Relaxed surfaces of KScO2 (R-3m)

Miller indices refer to the conventional cell with roughly a = 3.2 Å, c = 18.3 Å. A slab's termination, or an adsorbate's site, needn't be the most stable one. Unless it was free, the lattice is the bulk crystal's, which may come from another functional.

A (10-14) slab (7 K, 14 O and 7 Sc atoms), relaxed in PBEsol:
28
Lattice="3.1992 0 0 0 7.0944 0 0 0 30.2019" pbc="T T F"
K 1.6 2.697 7.652
O 0 4.946 7.87
O 0 0.595 8.235
Sc 1.6 6.225 8.183
O 1.6 6.349 10.182
K 0 4.146 10.35
Sc 0 0.716 10.355
O 1.6 2.068 10.583
O 0 0.711 12.506
Sc 1.6 2.105 12.747
K 1.6 5.651 12.717
O 0 3.508 12.965
O 1.6 2.141 14.876
K 0 0 15.101
Sc 0 3.547 15.101
O 1.6 4.953 15.326
O 0 3.587 17.237
K 1.6 1.444 17.485
Sc 1.6 4.99 17.455
O 0 6.384 17.696
O 1.6 5.027 19.619
Sc 0 6.378 19.847
K 0 2.948 19.852
O 1.6 0.746 20.02
Sc 1.6 0.87 22.019
O 0 6.499 21.966
O 0 2.148 22.331
K 1.6 4.397 22.55

A (10-11) slab (12 K, 24 O and 12 Sc atoms), relaxed in PBEsol:
48
Lattice="6.3321 0 0 1.6163 6.1908 0 0 0 31.9934" pbc="T T F"
K 2.507 5.96 7.014
O 2.577 0.932 8.39
O 3.391 4.123 8.407
Sc 3.85 2.305 9.25
Sc 4.74 5.372 9.323
O 4.748 0.427 9.921
O 5.522 3.503 9.948
K 0.747 1.476 10.253
K 1.557 4.537 10.279
O 3.172 2.472 11.134
O 3.999 5.574 11.168
Sc 4.004 0.615 11.916
Sc 4.802 3.699 11.919
O 5.537 1.861 12.64
O 6.348 4.955 12.636
K 1.605 2.885 13.195
K 2.416 5.985 13.195
O 3.212 0.817 13.878
O 4.015 3.909 13.885
Sc 4.778 2.059 14.64
Sc 5.587 5.154 14.635
O 5.545 0.205 15.376
O 6.354 3.301 15.374
K 1.617 1.23 15.996
K 2.424 4.327 15.997
O 4.019 2.257 16.62
O 4.828 5.353 16.618
Sc 4.786 0.403 17.359
Sc 5.595 3.499 17.354
O 6.358 1.649 18.109
O 7.16 4.741 18.115
K 2.436 2.673 18.798
K 3.241 5.764 18.799
O 4.025 0.602 19.358
O 4.836 3.697 19.354
Sc 5.571 1.859 20.075
Sc 6.369 4.943 20.078
O 1.658 6.174 20.826
O 0.868 3.086 20.859
K 2.484 1.021 21.714
K 3.294 4.082 21.741
O 4.851 2.055 22.045
O 5.625 5.13 22.073
Sc 5.633 0.186 22.67
Sc 6.523 3.253 22.744
O 0.65 1.434 23.586
O 1.463 4.626 23.604
K 3.15 5.789 24.979

A (10-17) slab (14 K, 28 O and 14 Sc atoms), relaxed in PBEsol:
56
Lattice="6.3983 0 0 -1.5996 8.8586 0 0 0 28.8198" pbc="T T F"
K 4.8 8.307 7.566
O -0.039 6.742 8.622
O 3.238 6.744 8.623
Sc 1.6 5.416 8.928
O 0.014 4.035 9.004
O 3.184 4.046 9.012
Sc 4.8 5.335 9.006
K 1.63 1.977 9.48
K 4.764 1.953 9.493
O -0.001 0.025 10.369
O 3.2 0.03 10.469
Sc 0.009 7.519 10.589
Sc 3.191 7.516 10.591
O 1.599 6.071 10.822
O 4.8 6.051 10.873
K 0.014 4.001 11.62
K 3.185 4.006 11.626
O 1.598 2.043 12.348
O 4.8 2.047 12.341
Sc 0 0.646 12.495
Sc 3.199 0.639 12.498
O -0.01 8.091 12.649
O 3.21 8.09 12.653
K 1.597 6.079 13.462
K 4.801 6.082 13.468
O 0.003 4.061 14.279
O 3.197 4.057 14.264
Sc 1.601 2.645 14.414
Sc 4.797 2.65 14.406
O -0.003 1.234 14.541
O 3.202 1.237 14.556
K -0.002 8.071 15.351
K 3.201 8.074 15.358
O 1.589 6.063 16.167
O 4.809 6.062 16.171
Sc 0 4.648 16.324
Sc 3.199 4.655 16.321
O 1.598 3.247 16.479
O 4.8 3.251 16.472
K -0.014 1.294 17.199
K 3.213 1.288 17.194
O -0.001 8.102 17.947
O 3.2 8.082 17.998
Sc 1.608 6.637 18.229
Sc 4.79 6.634 18.231
O 3.198 5.265 18.351
O 0.001 5.269 18.451
K 1.634 3.341 19.327
K 4.768 3.317 19.34
O 3.214 1.248 19.808
O -0.014 1.26 19.816
Sc -0.001 8.818 19.814
Sc 3.199 8.737 19.892
O 1.56 7.409 20.197
O 4.838 7.41 20.198
K -0.001 5.846 21.254

A (0001) slab (6 K, 12 O and 6 Sc atoms), relaxed in PBEsol:
24
Lattice="3.1992 0 0 0 5.5411 0 0 0 33.7301" pbc="T T F"
K 0 0.086 8.064
O 1.6 4.663 9.693
O 0 1.811 9.779
Sc 0 3.666 10.75
Sc 1.6 0.936 10.862
O 1.6 2.793 11.871
O 0 5.521 11.909
K 0 1.855 13.848
K 1.6 4.607 13.826
O 1.6 0.924 15.781
O 0 3.694 15.785
Sc 0 0 16.865
Sc 1.6 2.771 16.865
O 0 1.848 17.945
O 1.6 4.617 17.949
K 1.6 0.934 19.904
K 0 3.686 19.883
O 0 0.021 21.821
O 1.6 2.748 21.86
Sc 1.6 4.605 22.868
Sc 0 1.875 22.98
O 1.6 0.878 24.038
O 0 3.73 23.951
K 0 5.455 25.666

A (1 0 -1 10) slab (7 K, 14 O and 7 Sc atoms), relaxed in PBEsol:
28
Lattice="3.1992 0 0 0 11.0441 0 0 0 25.4733" pbc="T T F"
K 0 4.597 7.245
O 0 2.23 7.888
Sc 1.6 0.915 8.398
O 0 10.646 8.641
O 1.6 4.523 9.25
K 1.6 8.608 9.447
Sc 0 3.199 9.801
O 1.6 1.828 10.204
O 0 6.932 10.784
Sc 1.6 5.604 11.128
K 0 10.936 11.288
O 0 4.2 11.593
O 1.6 9.198 12.386
K 1.6 2.317 12.737
Sc 0 7.839 12.737
O 1.6 6.479 13.087
O 0 0.433 13.88
K 0 4.742 14.185
Sc 1.6 10.074 14.345
O 0 8.746 14.689
O 1.6 2.806 15.269
Sc 0 1.435 15.673
K 1.6 7.07 16.026
O 1.6 0.111 16.223
O 0 5.032 16.833
Sc 1.6 3.718 17.075
O 0 2.403 17.585
K 0 0.036 18.228
